Relaxed point defects in AsSe (P21/c)

Each is one defect in a periodic cell, named by the atoms that it adds and removes. Nearby atoms may have rearranged, and its site needn't be the most stable one. Unless it was free, the lattice is the bulk crystal's, which may come from another functional.

One As vacancy (As31Se32, net moment 1 μB), relaxed in r2SCAN+rVV10:
63
Lattice="-4.0108 0 9.1741 -5.4881 0 -18.3571 -8.0216 -13.8814 18.3481" pbc="T T T"
Se -5.626 -0.28 -15.318
As -5.864 -1.672 -12.243
Se -6.099 -2.854 -10.17
As -8.273 -2.081 -9.584
As -4.199 -0.154 -8.216
As -7.873 -5.064 -7.6
Se -6.424 -0.202 -7.344
Se -3.168 -0.062 -6.047
As -10.13 -7.134 -5.66
Se -8.118 -3.865 -5.548
As -10.289 -4.643 -4.955
As -5.496 -1.797 -3.959
As -3.101 -1.681 -3.017
Se -8.427 -6.522 -2.685
Se -11.74 -10.025 -2.49
Se -6.589 -3.078 -2.264
Se -11.929 -6.718 -1.387
Se -3.347 -2.916 -0.99
As -12.811 -8.839 -0.719
As -5.503 -2.109 -0.375
As -7.539 -4.892 0.611
As -1.41 -0.144 1.042
Se -8.447 -6.979 1.347
As -5.152 -4.993 1.562
Se -3.644 -0.293 1.942
Se -8.635 -3.618 2.307
Se -11.933 -7.226 2.607
As -7.394 -7.072 3.497
Se -15.006 -11.711 3.622
Se -5.405 -3.785 3.609
As -7.566 -4.587 4.203
As -10.048 -9.075 4.872
As -2.76 -1.853 5.173
Se -12.21 -9.888 5.45
As -10.227 -6.594 5.585
Se -5.724 -6.518 6.592
Se -8.972 -10.047 6.761
Se -3.835 -3.111 6.897
Se -13.974 -13.376 7.094
As -12.467 -8.688 7.499
Se -9.177 -6.692 7.74
As -16.179 -13.489 8.003
As -10.077 -8.786 8.458
As -12.005 -11.571 9.417
As -4.766 -4.949 9.807
Se -14.145 -10.697 10.017
Se -5.697 -7.032 10.548
Se -10.923 -10.609 11.32
Se -5.866 -3.682 11.503
Se -9.194 -7.148 11.777
As -14.459 -11.926 12.037
As -12.078 -11.85 13.023
As -7.355 -8.977 14.027
Se -9.499 -9.841 14.642
As -7.531 -6.539 14.845
Se -14.427 -13.596 15.122
Se -11.147 -13.412 16.381
As -9.73 -8.705 16.727
As -13.354 -13.505 17.271
Se -11.332 -10.673 19.317
As -9.102 -11.518 19.593
As -11.875 -11.989 21.297
Se -11.752 -13.658 24.215

Ge in place of one As atom (As31GeSe32, charge -1), loosely relaxed in r2SCAN+rVV10:
64
Lattice="-4.0108 0 9.1741 -9.4989 0 -9.1831 0 -13.8814 0" pbc="T T T"
Se -9.77 -10.66 -6.91
Se -7.863 -7.237 -6.536
As -6.428 -12.077 -6.165
Se -9.897 -0.152 -5.96
As -10.071 -7.164 -5.634
Se -8.074 -3.866 -5.521
As -10.857 -11.967 -5.226
As -10.234 -4.672 -4.935
As -6.04 -9.173 -4.282
As -5.39 -1.953 -3.983
Se -8.207 -9.949 -3.669
As -6.17 -6.69 -3.562
Se -6.362 -13.782 -3.231
As -9.814 -1.729 -2.912
Se -8.372 -6.584 -2.644
Se -4.972 -10.187 -2.397
Se -11.717 -10.182 -2.327
Se -6.484 -3.256 -2.305
Se -3.101 -13.533 -1.969
Se -9.902 -13.458 -1.912
As -1.674 -8.781 -1.6
As -8.435 -8.748 -1.613
Se -11.871 -6.811 -1.368
Se -5.1 -6.826 -1.415
As -5.323 -13.658 -1.073
Ge -12.197 -13.55 -0.982
Se -3.273 -3.026 -0.982
Se -10.082 -3.009 -0.905
As -6.044 -8.904 -0.688
As -12.813 -8.893 -0.637
As -5.454 -2.275 -0.393
As -12.284 -2.244 -0.34
As -1.267 -11.674 0.346
As -8.073 -11.62 0.334
As -7.433 -4.998 0.628
As -0.7 -4.967 0.651
Se -3.48 -10.894 0.929
Se -10.217 -10.821 0.982
As -8.223 -0.232 0.987
As -1.425 -0.27 1.055
Se -8.386 -7.072 1.364
Se -1.605 -7.067 1.388
As -5.052 -5.155 1.574
As -11.84 -5.062 1.586
Se -3.653 -0.399 1.957
Se -10.406 -0.335 1.954
Se -6.988 -10.653 2.236
Se -8.51 -3.708 2.325
Se -1.805 -3.697 2.353
Se -5.123 -7.315 2.614
As -3.727 -12.117 2.98
Se -7.124 -0.149 3.14
As -7.332 -7.207 3.516
Se -5.29 -3.947 3.628
As -8.04 -11.97 3.921
As -7.462 -4.717 4.221
As -3.253 -9.191 4.945
As -2.684 -1.919 5.255
Se -5.431 -9.983 5.511
As -3.408 -6.701 5.655
Se -3.677 -13.751 5.912
As -7.024 -1.796 6.149
Se -5.628 -6.617 6.539
Se -3.765 -3.266 6.913

Ge in place of one As atom (As31GeSe32, charge +1), loosely relaxed in r2SCAN+rVV10:
64
Lattice="-4.0108 0 9.1741 -9.4989 0 -9.1831 0 -13.8814 0" pbc="T T T"
Se -7.843 -7.388 -6.555
Se -9.995 -10.55 -6.309
As -6.543 -12.078 -6.242
As -10.057 -7.237 -5.664
Se -7.98 -3.991 -5.574
Se -9.955 -0.086 -5.549
As -10.154 -4.744 -4.964
As -5.876 -9.171 -4.19
As -5.351 -1.873 -3.916
Se -8.036 -9.987 -3.626
As -6.086 -6.684 -3.494
Se -6.343 -13.692 -3.18
Se -11.507 -10.086 -3.006
As -9.738 -1.934 -2.941
Se -8.317 -6.625 -2.651
Se -4.867 -10.145 -2.253
Se -6.418 -3.193 -2.237
Se -9.782 -13.614 -1.943
Se -3.072 -13.404 -1.892
As -8.347 -8.773 -1.591
Se -11.781 -7.034 -1.54
Se -5.074 -6.774 -1.322
As -11.987 -13.654 -1.031
As -5.301 -13.555 -1.031
As -12.68 -9.137 -0.967
Se -10.081 -3.109 -0.885
Se -3.202 -2.903 -0.903
As -5.993 -8.858 -0.585
As -12.246 -2.262 -0.369
As -5.4 -2.171 -0.335
As -8.111 -11.653 0.313
As -0.644 -5.074 0.631
As -7.455 -4.901 0.614
As -1.247 -11.509 0.883
Se -10.297 -10.88 0.883
Se -3.559 -10.899 1.042
As -8.237 -0.254 1.04
Se -1.587 -7.153 1.347
Se -8.372 -6.989 1.347
As -1.357 -0.197 1.46
As -11.767 -5.244 1.576
As -5.08 -4.99 1.575
Se -10.464 -0.369 1.933
Se -3.678 -0.492 2.034
Se -7.118 -10.606 2.212
Se -1.709 -3.757 2.315
Se -8.552 -3.629 2.317
Se -5.14 -7.166 2.591
As -4.177 -12.218 2.922
Se -7.23 -0.109 3.214
As -7.347 -7.102 3.51
Se -5.338 -3.802 3.639
As -8.188 -11.903 3.922
Ge -1.969 -12.098 4.216
As -7.501 -4.612 4.222
As -3.401 -8.933 4.541
As -2.574 -2.022 5.223
Se -5.432 -9.935 5.321
As -3.489 -6.599 5.591
Se -3.542 -13.788 5.955
As -6.991 -1.669 6.234
Se -5.646 -6.645 6.602
Se -3.799 -3.225 6.892
As -5.605 -8.878 7.46

Ge in place of one As atom (As31GeSe32, atomic moments summing to 0.6 μB), relaxed in r2SCAN+rVV10:
64
Lattice="-4.0108 0 9.1741 -9.4989 0 -9.1831 0 -13.8814 0" pbc="T T T"
As -7.834 -5.083 -7.57
Se -9.725 -10.676 -6.945
Se -7.857 -7.245 -6.533
As -6.434 -12.067 -6.188
Se -9.9 -0.141 -5.93
As -10.072 -7.164 -5.635
Se -8.077 -3.867 -5.519
As -10.866 -11.93 -5.255
As -10.242 -4.668 -4.929
As -6.057 -9.156 -4.286
As -5.429 -1.953 -3.983
Se -8.225 -9.943 -3.679
As -6.171 -6.673 -3.551
Se -6.36 -13.753 -3.258
As -9.825 -1.749 -2.917
Se -8.38 -6.577 -2.638
Se -4.987 -10.182 -2.411
Se -11.718 -10.208 -2.267
Se -6.559 -3.231 -2.305
Se -3.103 -13.581 -1.957
Se -9.804 -13.43 -2.046
As -8.441 -8.742 -1.619
As -1.685 -8.747 -1.592
Se -11.87 -6.84 -1.352
Se -5.102 -6.81 -1.406
Ge -12.078 -13.535 -1.168
As -5.335 -13.636 -1.092
Se -3.357 -3.063 -0.946
Se -10.088 -2.974 -0.872
As -6.05 -8.893 -0.698
As -12.835 -8.897 -0.597
As -5.524 -2.249 -0.386
As -12.266 -2.183 -0.327
As -1.219 -11.722 0.333
As -8.038 -11.638 0.332
As -0.711 -4.975 0.65
As -7.427 -5.014 0.655
Se -3.411 -10.911 0.844
Se -10.211 -10.856 0.932
As -8.183 -0.254 1.029
As -1.406 -0.307 1.085
Se -8.378 -7.093 1.375
Se -1.626 -7.062 1.393
As -5.051 -5.175 1.612
Se -3.65 -0.377 1.917
Se -10.394 -0.337 1.94
Se -6.979 -10.642 2.225
Se -1.791 -3.681 2.349
Se -8.494 -3.72 2.362
Se -5.12 -7.335 2.636
As -3.711 -12.084 2.91
Se -7.114 -0.139 3.177
As -7.336 -7.228 3.529
Se -5.281 -3.968 3.668
As -8.052 -11.943 3.918
As -7.458 -4.743 4.258
As -3.237 -9.222 4.979
As -2.734 -1.901 5.288
Se -5.422 -9.975 5.544
As -3.404 -6.729 5.669
Se -3.705 -13.693 5.842
As -7.07 -1.855 6.179
Se -5.626 -6.598 6.542
Se -3.798 -3.235 6.981

One Se vacancy (As32Se31), relaxed in r2SCAN+rVV10:
63
Lattice="-4.0108 0 9.1741 -5.4881 0 -18.3571 -8.0216 -13.8814 18.3481" pbc="T T T"
Se -5.824 -0.156 -15.255
As -5.821 -1.783 -12.209
Se -6.049 -2.972 -10.144
As -8.224 -2.197 -9.554
As -4.196 -0.244 -8.143
As -7.812 -5.159 -7.573
Se -6.418 -0.295 -7.276
Se -3.171 -0.145 -5.977
As -10.087 -7.188 -5.613
Se -8.05 -3.935 -5.533
As -10.224 -4.695 -4.931
As -5.448 -1.897 -3.928
As -3.065 -1.812 -2.96
Se -8.379 -6.592 -2.633
Se -11.71 -10.198 -2.381
Se -6.571 -3.183 -2.252
Se -11.877 -6.864 -1.359
Se -3.345 -3.064 -0.951
As -12.795 -8.961 -0.646
As -5.502 -2.24 -0.345
As -7.474 -4.996 0.669
As -1.518 -0.315 0.96
Se -8.401 -7.076 1.4
As -5.09 -5.118 1.621
Se -3.701 -0.375 1.938
Se -8.563 -3.717 2.367
Se -11.89 -7.308 2.656
As -14.705 -11.83 3.343
As -7.347 -7.186 3.55
Se -5.334 -3.911 3.667
As -7.501 -4.701 4.26
As -10.024 -9.174 4.94
As -2.724 -1.946 5.213
Se -12.198 -9.96 5.512
As -10.179 -6.688 5.642
Se -5.651 -6.649 6.59
Se -8.962 -10.152 6.834
Se -3.792 -3.222 6.928
Se -13.916 -13.49 7.133
As -12.442 -8.755 7.559
Se -9.129 -6.793 7.795
As -16.119 -13.603 8.052
As -10.058 -8.874 8.523
As -12.008 -11.654 9.491
As -4.705 -5.027 9.833
Se -14.161 -10.8 10.077
Se -5.655 -7.092 10.594
Se -10.942 -10.687 11.391
Se -5.791 -3.727 11.52
Se -9.147 -7.277 11.828
As -14.464 -12.017 12.101
As -12.083 -11.932 13.089
As -7.307 -9.195 14.11
Se -9.465 -10.006 14.721
As -7.453 -6.724 14.856
Se -14.371 -13.695 15.163
Se -11.109 -13.544 16.459
As -9.7 -8.814 16.775
As -13.333 -13.629 17.331
As -9.18 -11.669 19.226
Se -11.382 -10.766 19.38
As -11.724 -12.117 21.371
Se -11.692 -13.748 24.263
